Relaxed surfaces of CuBi3Zr2 (P-4m2)

Miller indices refer to the conventional cell with roughly a = 4.1 Å, c = 8.8 Å. A slab's termination, or an adsorbate's site, needn't be the most stable one. Unless it was free, the lattice is the bulk crystal's, which may come from another functional.

A (001) slab (3 Bi, 1 Cu and 2 Zr atoms), relaxed in r2SCAN:
6
Lattice="4.0414 0 0 0 4.0414 0 0 0 21.5769" pbc="T T F"
Bi 0 2.021 7.581
Zr 2.021 0 8.49
Cu 0 0 10.788
Bi 2.021 2.021 10.788
Zr 0 2.021 13.087
Bi 2.021 0 13.996

A (001) slab with H added as an adsorbate (12 Bi, 4 Cu, 1 H and 8 Zr atoms), relaxed in r2SCAN with the first 16 atoms held:
25
Lattice="8.0827 0 0 0 8.0827 0 0 0 21.5769" pbc="T T F"
Bi 0 2.021 6.331
Bi 4.041 2.021 6.331
Bi 0 6.062 6.331
Bi 4.041 6.062 6.331
Zr 2.021 0 7.24
Zr 6.062 0 7.24
Zr 2.021 4.041 7.24
Zr 6.062 4.041 7.24
Cu 0 0 9.538
Cu 4.041 0 9.538
Bi 2.021 2.021 9.538
Bi 6.062 2.021 9.538
Cu 0 4.041 9.538
Cu 4.041 4.041 9.538
Bi 2.021 6.062 9.538
Bi 6.062 6.062 9.538
H 0 0 11.151
Zr 0 1.877 11.895
Zr 4.041 2.016 11.88
Zr 4.041 6.066 11.88
Zr 0 6.205 11.895
Bi 1.969 4.041 12.679
Bi 6.114 4.041 12.679
Bi 2.124 0 13.078
Bi 5.959 0 13.078

A (001) slab with Cl added as an adsorbate (12 Bi, 1 Cl, 4 Cu and 8 Zr atoms), relaxed in r2SCAN with the first 16 atoms held:
25
Lattice="8.0827 0 0 0 8.0827 0 0 0 21.5769" pbc="T T F"
Bi 0 2.021 6.331
Bi 4.041 2.021 6.331
Bi 0 6.062 6.331
Bi 4.041 6.062 6.331
Zr 2.021 0 7.24
Zr 6.062 0 7.24
Zr 2.021 4.041 7.24
Zr 6.062 4.041 7.24
Cu 0 0 9.538
Cu 4.041 0 9.538
Bi 2.021 2.021 9.538
Bi 6.062 2.021 9.538
Cu 0 4.041 9.538
Cu 4.041 4.041 9.538
Bi 2.021 6.062 9.538
Bi 6.062 6.062 9.538
Zr 4.041 2.026 11.828
Zr 4.041 6.058 11.789
Zr 0 6.058 11.858
Zr 0 2.025 12.168
Bi 2.076 4.085 12.712
Bi 6.007 4.085 12.712
Bi 2.075 8.041 12.685
Bi 6.007 8.041 12.685
Cl 0 2.009 14.649
